Relaxed surfaces of HfZr2Si (P42/n)

Miller indices refer to the conventional cell with roughly a = 11.0 Å, c = 5.4 Å. A slab's termination, or an adsorbate's site, needn't be the most stable one. Unless it was free, the lattice is the bulk crystal's, which may come from another functional.

A (001) slab with Si4Zr20 beyond the crystal's formula (Hf12Si16Zr44), relaxed in r2SCAN:
72
Lattice="10.9399 0 0 0 10.9399 0 0 0 26.2347" pbc="T T F"
Zr 0.317 6.325 7.683
Zr 5.153 10.085 7.683
Zr 10.205 0.424 7.765
Zr 6.205 5.046 7.765
Zr 3.512 7.07 7.846
Zr 1.958 9.34 7.846
Zr 7.147 1.758 8.128
Zr 9.263 3.712 8.128
Si 6.047 7.703 8.746
Si 10.363 8.707 8.746
Zr 3.048 1.14 8.914
Zr 2.422 4.33 8.914
Si 0.553 2.33 9.187
Si 4.917 3.139 9.187
Zr 8.547 6.626 9.247
Zr 7.863 9.784 9.247
Zr 1.486 7.303 10.221
Zr 3.984 9.107 10.221
Hf 4.728 5.823 10.297
Hf 0.742 10.587 10.297
Hf 5.788 0.73 10.417
Hf 10.622 4.74 10.417
Zr 9.151 1.528 10.469
Zr 7.258 3.942 10.469
Si 3.195 0.478 11.55
Si 2.275 4.991 11.55
Zr 6.71 7.882 11.61
Zr 9.7 8.527 11.61
Zr 1.224 2.42 11.91
Zr 4.246 3.05 11.91
Si 8.697 5.935 11.983
Si 7.713 10.475 11.983
Zr 3.634 7.005 12.914
Zr 1.836 9.405 12.914
Hf 0.379 6.255 13.081
Hf 5.091 10.154 13.081
Hf 10.154 0.379 13.153
Hf 6.255 5.091 13.153
Zr 7.005 1.836 13.32
Zr 9.405 3.634 13.32
Zr 3.05 1.224 14.325
Zr 2.42 4.246 14.325
Si 5.935 7.713 14.252
Si 10.475 8.697 14.252
Zr 8.527 6.71 14.625
Zr 7.882 9.7 14.625
Si 0.478 2.275 14.685
Si 4.991 3.195 14.685
Hf 4.74 5.788 15.818
Zr 1.528 7.258 15.766
Zr 3.942 9.151 15.766
Hf 0.73 10.622 15.818
Hf 5.823 0.742 15.938
Hf 10.587 4.728 15.938
Zr 9.107 1.486 16.014
Zr 7.303 3.984 16.014
Si 3.139 0.553 17.048
Si 2.33 4.917 17.048
Zr 6.626 7.863 16.988
Zr 9.784 8.547 16.988
Zr 1.14 2.422 17.321
Zr 4.33 3.048 17.321
Si 8.707 6.047 17.489
Si 7.703 10.363 17.489
Zr 3.712 7.147 18.106
Zr 1.758 9.263 18.106
Zr 7.07 1.958 18.389
Zr 9.34 3.512 18.389
Zr 0.424 6.205 18.47
Zr 5.046 10.205 18.47
Zr 10.085 0.317 18.552
Zr 6.325 5.153 18.552

A (001) slab with Si2Zr14 beyond the crystal's formula (Hf14Si16Zr42), relaxed in r2SCAN:
72
Lattice="10.9399 0 0 0 10.9399 0 0 0 26.2347" pbc="T T F"
Hf 0.326 6.319 7.742
Zr 5.153 10.082 7.683
Zr 10.205 0.422 7.764
Zr 6.209 5.046 7.759
Zr 3.502 7.069 7.845
Zr 1.951 9.326 7.844
Zr 7.145 1.758 8.125
Zr 9.273 3.724 8.125
Si 6.044 7.701 8.744
Si 10.359 8.7 8.742
Zr 3.046 1.137 8.915
Zr 2.416 4.332 8.913
Si 0.553 2.33 9.186
Si 4.914 3.14 9.18
Zr 7.862 9.783 9.247
Zr 8.541 6.622 9.25
Zr 1.495 7.309 10.237
Zr 3.985 9.106 10.221
Hf 4.73 5.822 10.296
Hf 0.738 10.589 10.294
Hf 5.787 0.729 10.414
Hf 10.625 4.747 10.415
Zr 9.149 1.528 10.462
Zr 7.256 3.942 10.462
Si 3.194 0.478 11.549
Si 2.277 4.991 11.554
Zr 6.709 7.883 11.611
Zr 9.7 8.526 11.611
Zr 1.223 2.423 11.908
Zr 4.246 3.049 11.906
Si 8.696 5.934 11.984
Si 7.712 10.475 11.981
Zr 3.635 7.007 12.916
Zr 1.835 9.404 12.91
Hf 10.155 0.381 13.148
Hf 0.381 6.254 13.086
Hf 5.09 10.155 13.083
Hf 6.254 5.09 13.15
Zr 7.004 1.835 13.319
Zr 9.401 3.635 13.323
Zr 3.047 1.223 14.325
Zr 2.421 4.245 14.33
Si 5.935 7.713 14.253
Si 10.476 8.697 14.251
Zr 8.527 6.71 14.624
Zr 7.884 9.701 14.622
Si 0.479 2.277 14.681
Si 4.991 3.194 14.683
Hf 4.741 5.788 15.82
Zr 1.528 7.257 15.773
Zr 3.942 9.15 15.771
Hf 0.722 10.626 15.819
Hf 5.821 0.738 15.938
Hf 10.588 4.73 15.939
Zr 9.1 1.495 15.997
Zr 7.304 3.985 16.012
Si 3.139 0.553 17.047
Zr 6.627 7.863 16.988
Zr 9.787 8.542 16.984
Si 2.33 4.915 17.055
Zr 1.138 2.417 17.322
Zr 4.333 3.047 17.317
Si 8.708 6.045 17.492
Si 7.71 10.361 17.491
Zr 3.712 7.147 18.109
Zr 1.746 9.274 18.11
Zr 7.082 1.952 18.39
Zr 9.34 3.503 18.389
Hf 10.09 0.327 18.493
Zr 6.326 5.154 18.55
Zr 0.424 6.211 18.476
Zr 5.048 10.207 18.469

A (001) slab with Zr8 beyond the crystal's formula (Hf16Si16Zr40), relaxed in r2SCAN:
72
Lattice="10.9399 0 0 0 10.9399 0 0 0 26.2347" pbc="T T F"
Hf 0.328 6.322 7.741
Hf 5.142 10.088 7.741
Zr 10.201 0.422 7.759
Zr 6.209 5.048 7.759
Zr 3.509 7.083 7.842
Zr 1.961 9.327 7.842
Zr 7.134 1.745 8.121
Zr 9.275 3.725 8.121
Si 6.048 7.709 8.739
Si 10.362 8.701 8.739
Zr 3.053 1.135 8.914
Zr 2.417 4.335 8.914
Si 0.556 2.33 9.179
Si 4.914 3.14 9.179
Zr 8.541 6.623 9.25
Zr 7.869 9.787 9.25
Zr 1.493 7.309 10.238
Zr 3.977 9.1 10.238
Hf 4.734 5.82 10.294
Hf 0.735 10.59 10.294
Hf 5.784 0.722 10.412
Hf 10.625 4.748 10.412
Zr 9.152 1.529 10.456
Zr 7.258 3.941 10.456
Si 3.192 0.479 11.554
Si 2.278 4.991 11.554
Zr 6.709 7.884 11.613
Zr 9.701 8.525 11.613
Zr 1.223 2.423 11.905
Zr 4.247 3.047 11.905
Si 8.697 5.934 11.983
Si 7.713 10.476 11.983
Zr 3.636 7.007 12.911
Zr 1.834 9.403 12.911
Hf 10.157 0.382 13.146
Hf 6.253 5.088 13.146
Hf 0.382 6.253 13.089
Hf 5.088 10.157 13.089
Zr 7.007 1.834 13.324
Zr 9.403 3.636 13.324
Zr 3.047 1.223 14.33
Zr 2.423 4.247 14.33
Si 5.934 7.713 14.252
Si 10.476 8.697 14.252
Zr 8.525 6.709 14.622
Zr 7.884 9.701 14.622
Si 0.479 2.278 14.681
Si 4.991 3.192 14.681
Hf 4.748 5.784 15.823
Zr 1.529 7.258 15.779
Zr 3.941 9.152 15.779
Hf 0.722 10.625 15.823
Hf 5.82 0.735 15.941
Hf 10.59 4.734 15.941
Zr 9.1 1.493 15.997
Zr 7.309 3.977 15.997
Zr 6.623 7.869 16.984
Zr 9.787 8.541 16.984
Si 3.14 0.556 17.055
Si 2.33 4.914 17.055
Zr 1.135 2.417 17.321
Zr 4.335 3.053 17.321
Si 8.701 6.048 17.495
Si 7.709 10.362 17.495
Zr 3.725 7.134 18.113
Zr 1.745 9.275 18.113
Zr 7.083 1.961 18.392
Zr 9.327 3.509 18.392
Hf 10.088 0.328 18.494
Hf 6.322 5.142 18.494
Zr 0.422 6.209 18.475
Zr 5.048 10.201 18.475

A (001) slab with Hf2Zr6 beyond the crystal's formula (Hf18Si16Zr38), relaxed in r2SCAN:
72
Lattice="10.9399 0 0 0 10.9399 0 0 0 26.2347" pbc="T T F"
Hf 0.324 6.321 7.743
Hf 5.138 10.085 7.738
Hf 10.162 0.431 7.826
Zr 6.206 5.051 7.76
Zr 3.509 7.086 7.841
Zr 1.957 9.332 7.837
Zr 7.156 1.737 8.125
Zr 9.287 3.703 8.117
Si 6.048 7.71 8.736
Si 10.359 8.704 8.73
Zr 3.05 1.134 8.914
Zr 2.415 4.334 8.913
Si 0.558 2.328 9.182
Si 4.915 3.137 9.175
Zr 8.539 6.625 9.249
Zr 7.868 9.791 9.248
Zr 1.493 7.311 10.236
Zr 3.975 9.101 10.236
Hf 4.732 5.822 10.291
Hf 0.738 10.586 10.298
Hf 5.781 0.72 10.413
Hf 10.626 4.753 10.41
Zr 9.154 1.532 10.471
Zr 7.257 3.945 10.453
Si 3.19 0.479 11.554
Si 2.278 4.992 11.553
Zr 6.709 7.884 11.61
Zr 9.701 8.526 11.612
Zr 1.223 2.425 11.908
Zr 4.246 3.047 11.903
Si 8.697 5.935 11.982
Si 7.712 10.473 11.985
Zr 3.637 7.008 12.911
Zr 1.833 9.403 12.913
Hf 6.255 5.088 13.144
Hf 0.382 6.255 13.088
Hf 5.087 10.154 13.084
Hf 10.153 0.383 13.152
Zr 7.008 1.834 13.319
Zr 9.403 3.638 13.324
Si 5.936 7.711 14.249
Zr 3.046 1.225 14.327
Zr 2.424 4.248 14.33
Si 10.475 8.696 14.252
Zr 8.526 6.709 14.623
Zr 7.884 9.701 14.623
Si 0.479 2.279 14.683
Si 4.992 3.192 14.679
Hf 4.751 5.781 15.821
Zr 1.527 7.258 15.78
Zr 3.939 9.155 15.763
Hf 0.717 10.627 15.824
Hf 5.825 0.738 15.935
Hf 10.588 4.733 15.943
Zr 9.1 1.494 15.999
Zr 7.31 3.976 15.996
Zr 6.619 7.868 16.987
Zr 9.786 8.54 16.985
Si 3.142 0.559 17.054
Si 2.334 4.917 17.058
Zr 1.137 2.417 17.322
Zr 4.336 3.051 17.319
Si 8.7 6.049 17.496
Si 7.706 10.36 17.505
Zr 3.733 7.156 18.109
Zr 1.768 9.287 18.117
Zr 7.078 1.958 18.396
Zr 9.325 3.511 18.393
Hf 5.04 10.163 18.408
Hf 10.09 0.325 18.492
Hf 6.326 5.138 18.495
Zr 0.419 6.207 18.474

A (001) slab with Hf8Zr18 beyond the crystal's formula (Hf32Si24Zr66), relaxed in r2SCAN:
122
Lattice="10.9399 0 0 0 21.8798 0 0 0 26.2039" pbc="T T F"
Zr 2.675 20.707 8.044
Zr 2.829 6.682 8.124
Zr 2.64 9.816 8.145
Zr 2.798 17.497 8.064
Zr 8.209 13.631 8.292
Hf 10.222 16.616 8.944
Hf 6.104 21.528 8.94
Hf 10.295 5.834 9.004
Zr 9.397 9.072 9.05
Hf 6.2 10.717 9.01
Zr 7.007 18.271 8.981
Zr 9.406 19.92 8.984
Hf 0.503 0.743 9.07
Hf 4.973 4.757 9.128
Zr 6.999 7.439 9.055
Hf 5.026 15.556 9.107
Hf 0.431 11.759 9.163
Zr 3.612 1.555 9.306
Zr 1.856 3.946 9.342
Zr 1.829 14.818 9.307
Zr 3.637 12.503 9.353
Si 8.669 0.548 9.953
Si 7.744 4.934 10.007
Si 7.731 15.79 9.989
Si 8.672 11.543 10.06
Zr 1.194 18.838 10.185
Zr 4.26 19.39 10.189
Zr 1.204 7.951 10.289
Zr 4.276 8.517 10.289
Zr 6.626 2.41 10.516
Zr 9.795 3.063 10.524
Zr 9.829 14.022 10.648
Si 3.201 16.876 10.643
Si 2.279 21.358 10.634
Si 3.193 5.998 10.717
Si 2.263 10.465 10.726
Zr 6.574 13.332 10.661
Zr 9.109 7 11.445
Zr 9.101 17.886 11.387
Zr 7.304 20.35 11.368
Zr 7.3 9.459 11.469
Hf 5.869 6.248 11.637
Hf 5.868 17.134 11.579
Hf 10.547 21.102 11.562
Hf 4.74 0.309 11.715
Hf 10.533 10.212 11.655
Zr 1.514 1.79 11.82
Zr 3.959 3.666 11.847
Hf 0.727 5.156 11.769
Hf 4.693 11.281 11.841
Hf 0.778 16.075 11.784
Zr 1.545 12.75 11.937
Zr 3.92 14.611 11.908
Zr 8.528 1.24 12.844
Si 0.446 18.668 12.824
Si 5.028 19.592 12.816
Zr 7.895 4.212 12.866
Si 0.452 7.752 12.939
Si 5.009 8.686 12.949
Zr 7.885 15.167 12.94
Zr 8.516 12.202 12.963
Zr 2.424 20.618 13.241
Si 5.931 2.254 13.255
Si 10.488 3.188 13.265
Zr 3.045 6.728 13.338
Zr 3.055 17.652 13.264
Zr 2.412 9.7 13.36
Si 5.912 13.228 13.388
Si 10.494 14.152 13.38
Zr 7.02 18.208 14.296
Zr 9.394 20.07 14.267
Hf 10.213 5.784 14.435
Zr 6.981 7.274 14.357
Zr 9.426 9.15 14.384
Hf 10.162 16.744 14.42
Hf 6.247 21.539 14.363
Hf 0.406 0.728 14.549
Hf 6.2 10.631 14.489
Hf 5.071 4.692 14.567
Hf 0.393 11.717 14.642
Hf 5.071 15.685 14.625
Zr 3.64 1.481 14.735
Zr 1.831 3.94 14.759
Zr 3.635 12.47 14.836
Zr 1.838 14.933 14.817
Si 8.677 0.475 15.478
Si 7.746 4.942 15.487
Zr 4.365 19.488 15.543
Si 8.661 11.462 15.569
Si 7.739 15.944 15.561
Zr 1.11 18.797 15.556
Zr 1.145 7.877 15.679
Zr 4.313 8.53 15.688
Zr 6.664 2.423 15.915
Zr 9.736 2.989 15.915
Zr 6.679 13.429 16.015
Zr 9.746 13.982 16.019
Si 2.267 21.276 16.144
Si 3.196 6.006 16.197
Si 3.209 17.03 16.215
Si 2.271 10.392 16.251
Zr 9.083 6.994 16.862
Zr 7.328 9.385 16.898
Zr 9.111 18.002 16.897
Zr 7.303 20.317 16.851
Hf 10.509 21.061 17.041
Zr 3.941 3.501 17.149
Hf 5.966 6.183 17.076
Hf 10.437 10.197 17.134
Hf 5.914 17.264 17.097
Hf 4.74 0.223 17.194
Zr 1.543 1.868 17.154
Hf 0.645 5.105 17.2
Zr 1.534 12.9 17.22
Zr 3.933 14.549 17.223
Hf 4.835 11.291 17.264
Hf 0.718 16.204 17.26
Zr 2.731 19.189 17.912
Zr 8.3 1.124 18.059
Zr 8.11 4.258 18.08
Zr 8.142 15.323 18.14
Zr 8.265 12.113 18.16

A (001) slab with Hf8Zr10 beyond the crystal's formula (Hf40Si32Zr74), relaxed in r2SCAN:
146
Lattice="15.4713 0 0 0 15.4713 0 0 0 28.9295" pbc="T T F"
Zr 3.85 15.468 8.364
Hf 7.249 0.77 9.073
Zr 9.029 3.616 9.133
Zr 6.326 4.047 9.149
Hf 12.43 4.093 9.14
Hf 8.064 6.868 9.052
Hf 15.11 8.597 9.052
Zr 1.377 11.418 9.149
Hf 10.744 11.372 9.14
Zr 14.145 11.849 9.133
Hf 0.454 14.695 9.072
Hf 3.006 3.512 9.177
Hf 4.697 11.954 9.178
Zr 0.009 5.284 9.433
Zr 7.694 10.181 9.433
Zr 15.386 2.407 9.456
Zr 7.789 13.058 9.456
Si 10.4 5.844 10.023
Si 12.774 9.621 10.023
Si 4.994 1.831 10.122
Si 2.709 13.634 10.123
Zr 10.218 0.899 10.252
Zr 5.19 6.822 10.252
Zr 2.513 8.642 10.252
Zr 12.957 14.566 10.251
Si 12.829 1.818 10.515
Si 2.59 5.885 10.494
Zr 12.941 6.849 10.535
Zr 10.233 8.616 10.535
Si 5.113 9.58 10.494
Si 10.345 13.647 10.515
Zr 2.473 0.896 10.723
Zr 5.23 14.569 10.723
Zr 7.936 5.355 11.542
Zr 15.238 10.109 11.542
Zr 7.447 2.329 11.559
Hf 10.79 3.581 11.611
Hf 4.609 4.111 11.639
Hf 3.094 11.354 11.64
Hf 12.384 11.884 11.611
Zr 0.255 13.136 11.559
Hf 0.27 7.013 11.711
Hf 7.433 8.452 11.711
Hf 15.147 0.745 11.787
Zr 1.473 3.716 11.843
Zr 13.91 4.053 11.783
Zr 9.264 11.412 11.783
Zr 6.23 11.749 11.843
Hf 8.027 14.72 11.787
Si 9.655 1.267 12.896
Zr 10.752 6.443 12.886
Si 5.762 6.453 12.889
Si 1.941 9.013 12.889
Zr 12.422 9.022 12.886
Si 13.518 14.198 12.896
Zr 4.681 1.284 13.031
Zr 3.021 14.181 13.031
Zr 12.423 1.285 13.249
Zr 2.99 6.445 13.244
Zr 4.713 9.02 13.244
Zr 10.751 14.18 13.249
Si 13.54 6.482 13.273
Si 9.634 8.983 13.273
Si 1.891 1.259 13.422
Si 5.812 14.206 13.421
Zr 9.186 3.651 14.243
Zr 13.988 11.815 14.242
Zr 6.22 4.08 14.286
Zr 1.483 11.385 14.286
Hf 8.004 6.903 14.403
Hf 15.17 8.562 14.403
Hf 7.431 0.818 14.456
Hf 3.022 3.58 14.523
Hf 12.408 4.153 14.47
Hf 10.766 11.312 14.47
Hf 4.68 11.885 14.523
Hf 0.271 14.647 14.455
Zr 0.199 5.364 14.64
Zr 7.504 10.101 14.641
Zr 15.241 2.397 14.684
Zr 7.934 13.068 14.684
Si 10.325 5.772 15.505
Si 12.849 9.693 15.504
Zr 10.298 0.834 15.677
Si 5.101 1.95 15.653
Zr 5.139 6.872 15.682
Zr 2.563 8.594 15.683
Si 2.601 13.516 15.653
Zr 12.876 14.632 15.677
Zr 12.873 6.903 15.895
Zr 10.3 8.563 15.895
Zr 2.561 0.832 16.041
Si 12.857 1.928 16.031
Si 2.571 5.822 16.037
Si 5.131 9.643 16.037
Si 10.317 13.537 16.03
Zr 5.14 14.634 16.04
Zr 7.531 2.32 17.143
Hf 10.839 3.557 17.14
Zr 7.868 5.354 17.083
Zr 15.306 10.112 17.083
Hf 12.335 11.909 17.139
Zr 0.171 13.146 17.143
Hf 4.571 4.151 17.215
Hf 3.131 11.314 17.216
Hf 15.171 0.794 17.316
Hf 0.23 6.975 17.286
Hf 7.473 8.49 17.287
Hf 8.003 14.671 17.315
Zr 1.474 3.648 17.384
Zr 13.919 4.137 17.367
Zr 9.255 11.329 17.367
Zr 6.228 11.818 17.384
Zr 10.687 6.354 18.204
Zr 12.486 9.112 18.203
Si 9.765 1.239 18.411
Zr 4.734 1.351 18.391
Si 5.698 6.472 18.432
Si 2.003 8.995 18.432
Zr 2.968 14.115 18.391
Si 13.408 14.227 18.411
Zr 12.489 1.367 18.676
Zr 2.941 6.395 18.674
Zr 4.761 9.071 18.675
Zr 10.685 14.099 18.675
Si 13.421 6.59 18.803
Si 9.753 8.876 18.804
Si 1.963 1.185 18.904
Si 5.739 14.281 18.903
Zr 9.177 3.796 19.471
Zr 6.3 3.89 19.493
Zr 1.403 11.576 19.493
Zr 13.997 11.67 19.47
Hf 8.072 6.887 19.748
Hf 15.101 8.579 19.749
Hf 7.491 0.84 19.786
Zr 15.207 2.556 19.794
Zr 0.165 5.259 19.777
Zr 7.536 10.208 19.777
Zr 7.967 12.911 19.793
Hf 0.212 14.626 19.786
Hf 2.987 3.52 19.874
Hf 12.361 4.336 19.854
Hf 10.814 11.13 19.854
Hf 4.716 11.946 19.874
Zr 11.589 7.735 20.562

A (001) slab with Hf4Zr8 beyond the crystal's formula (Hf16Si12Zr32), relaxed in r2SCAN:
60
Lattice="10.9399 0 0 0 10.9399 0 0 0 25.6007" pbc="T T F"
Zr 1.154 2.676 7.813
Zr 4.315 2.794 7.813
Hf 0.34 6.115 8.697
Zr 3.538 6.987 8.739
Zr 1.932 9.423 8.739
Hf 5.13 10.295 8.697
Hf 10.196 0.502 8.827
Hf 6.214 4.968 8.827
Zr 7.021 1.852 9.047
Zr 9.389 3.617 9.047
Si 6.025 7.738 9.703
Si 10.385 8.671 9.703
Zr 3.006 1.202 9.972
Zr 2.464 4.268 9.972
Zr 8.531 6.616 10.245
Zr 7.878 9.793 10.245
Si 0.504 2.279 10.408
Si 4.966 3.19 10.408
Zr 1.514 7.303 11.137
Zr 3.956 9.107 11.137
Hf 4.713 5.866 11.327
Hf 0.757 10.544 11.327
Hf 5.795 0.734 11.474
Hf 10.615 4.736 11.474
Zr 9.132 1.516 11.571
Zr 7.278 3.954 11.571
Si 3.2 0.459 12.616
Si 2.27 5.011 12.616
Zr 6.723 7.894 12.576
Zr 9.687 8.516 12.576
Zr 1.253 2.424 13.025
Zr 4.217 3.046 13.025
Si 8.67 5.929 12.985
Si 7.74 10.481 12.985
Zr 3.662 6.986 14.03
Zr 1.808 9.424 14.03
Hf 0.325 6.204 14.127
Hf 5.145 10.206 14.127
Hf 10.183 0.396 14.273
Hf 6.227 5.074 14.273
Zr 6.984 1.833 14.464
Zr 9.426 3.637 14.464
Si 5.974 7.749 15.193
Si 10.436 8.66 15.193
Zr 3.062 1.147 15.356
Zr 2.408 4.323 15.356
Zr 8.476 6.672 15.629
Zr 7.934 9.738 15.629
Si 0.555 2.268 15.897
Si 4.915 3.202 15.897
Zr 1.551 7.322 16.553
Zr 3.919 9.087 16.553
Hf 4.726 5.971 16.774
Hf 0.744 10.438 16.774
Hf 5.81 0.645 16.904
Zr 9.008 1.517 16.861
Zr 7.402 3.953 16.861
Hf 10.6 4.825 16.904
Zr 6.624 8.146 17.788
Zr 9.785 8.264 17.788

A (001) slab with Hf4Zr12 beyond the crystal's formula (Hf16Si12Zr36), relaxed in r2SCAN:
64
Lattice="10.9399 0 0 0 10.9399 0 0 0 26.2039" pbc="T T F"
Zr 8.657 5.836 7.478
Zr 7.752 10.574 7.478
Zr 6.718 7.876 7.619
Zr 9.692 8.534 7.619
Hf 0.344 6.324 8.956
Zr 3.589 7.101 9.044
Zr 1.881 9.309 9.044
Hf 5.126 10.086 8.956
Hf 10.234 0.362 9.065
Hf 6.176 5.108 9.065
Zr 7.078 1.716 9.361
Zr 9.332 3.754 9.361
Si 5.966 7.733 10.219
Si 10.444 8.677 10.219
Zr 3.053 1.156 10.283
Zr 2.417 4.314 10.283
Si 0.547 2.304 10.548
Si 4.923 3.166 10.548
Zr 8.519 6.652 10.466
Zr 7.891 9.758 10.466
Zr 1.524 7.29 11.555
Zr 3.946 9.12 11.555
Hf 4.712 5.841 11.678
Hf 0.758 10.569 11.678
Hf 5.807 0.747 11.777
Zr 9.136 1.535 11.806
Zr 7.274 3.935 11.806
Hf 10.603 4.723 11.777
Si 3.194 0.461 12.912
Si 2.276 5.009 12.912
Zr 6.727 7.9 12.979
Zr 9.683 8.51 12.979
Zr 1.257 2.43 13.225
Zr 4.213 3.04 13.225
Si 8.664 5.931 13.292
Si 7.746 10.479 13.292
Hf 0.337 6.217 14.427
Zr 3.666 7.005 14.398
Zr 1.804 9.405 14.398
Hf 5.133 10.193 14.427
Hf 10.182 0.371 14.526
Hf 6.228 5.099 14.526
Zr 6.994 1.82 14.649
Zr 9.416 3.65 14.649
Zr 3.049 1.182 15.738
Zr 2.421 4.288 15.738
Si 6.017 7.774 15.656
Si 10.393 8.636 15.656
Zr 8.523 6.626 15.921
Zr 7.887 9.784 15.921
Si 0.496 2.263 15.985
Si 4.974 3.207 15.985
Zr 1.608 7.186 16.843
Zr 3.862 9.224 16.843
Hf 4.764 5.831 17.139
Hf 0.706 10.578 17.139
Hf 5.814 0.854 17.248
Zr 9.059 1.631 17.16
Zr 7.351 3.839 17.16
Hf 10.595 4.616 17.248
Zr 1.248 2.406 18.585
Zr 4.222 3.064 18.585
Zr 3.187 0.366 18.726
Zr 2.283 5.104 18.726

A (001) slab with Hf4Zr4 beyond the crystal's formula (Hf20Si16Zr36), relaxed in r2SCAN:
72
Lattice="10.9399 0 0 0 10.9399 0 0 0 26.2347" pbc="T T F"
Hf 0.329 6.322 7.739
Hf 5.141 10.087 7.739
Hf 10.164 0.43 7.828
Hf 6.246 5.04 7.828
Zr 3.513 7.081 7.835
Zr 1.956 9.329 7.835
Zr 7.144 1.756 8.121
Zr 9.266 3.714 8.121
Si 6.05 7.707 8.728
Si 10.359 8.703 8.728
Zr 3.051 1.135 8.913
Zr 2.418 4.335 8.913
Si 0.556 2.334 9.179
Si 4.914 3.136 9.179
Zr 8.54 6.62 9.247
Zr 7.87 9.79 9.247
Zr 1.496 7.31 10.234
Zr 3.974 9.099 10.234
Hf 4.731 5.825 10.296
Hf 0.739 10.585 10.296
Hf 5.78 0.715 10.411
Hf 10.63 4.755 10.411
Zr 9.156 1.53 10.47
Zr 7.254 3.94 10.47
Si 3.19 0.477 11.553
Si 2.28 4.993 11.553
Zr 6.709 7.884 11.61
Zr 9.701 8.526 11.61
Zr 1.224 2.425 11.907
Zr 4.246 3.045 11.907
Si 8.698 5.937 11.984
Si 7.711 10.473 11.984
Zr 3.638 7.007 12.914
Zr 1.832 9.402 12.914
Hf 0.384 6.258 13.084
Hf 5.086 10.152 13.084
Hf 10.152 0.384 13.151
Hf 6.258 5.086 13.151
Zr 7.007 1.832 13.32
Zr 9.402 3.638 13.32
Zr 3.045 1.224 14.328
Zr 2.425 4.246 14.328
Si 5.937 7.711 14.251
Si 10.473 8.698 14.251
Zr 8.526 6.709 14.624
Zr 7.884 9.701 14.624
Si 0.477 2.28 14.682
Si 4.993 3.19 14.682
Hf 4.755 5.78 15.824
Zr 1.53 7.254 15.764
Zr 3.94 9.156 15.764
Hf 0.715 10.63 15.824
Hf 5.825 0.739 15.939
Hf 10.585 4.731 15.939
Zr 9.099 1.496 16
Zr 7.31 3.974 16
Zr 6.62 7.87 16.988
Zr 9.79 8.54 16.988
Si 3.136 0.556 17.056
Si 2.334 4.914 17.056
Zr 1.135 2.418 17.322
Zr 4.335 3.051 17.322
Si 8.703 6.05 17.507
Si 7.707 10.359 17.507
Zr 3.714 7.144 18.114
Zr 1.756 9.266 18.114
Zr 7.081 1.956 18.4
Zr 9.329 3.513 18.4
Hf 0.43 6.246 18.407
Hf 5.04 10.164 18.407
Hf 10.087 0.329 18.495
Hf 6.322 5.141 18.495
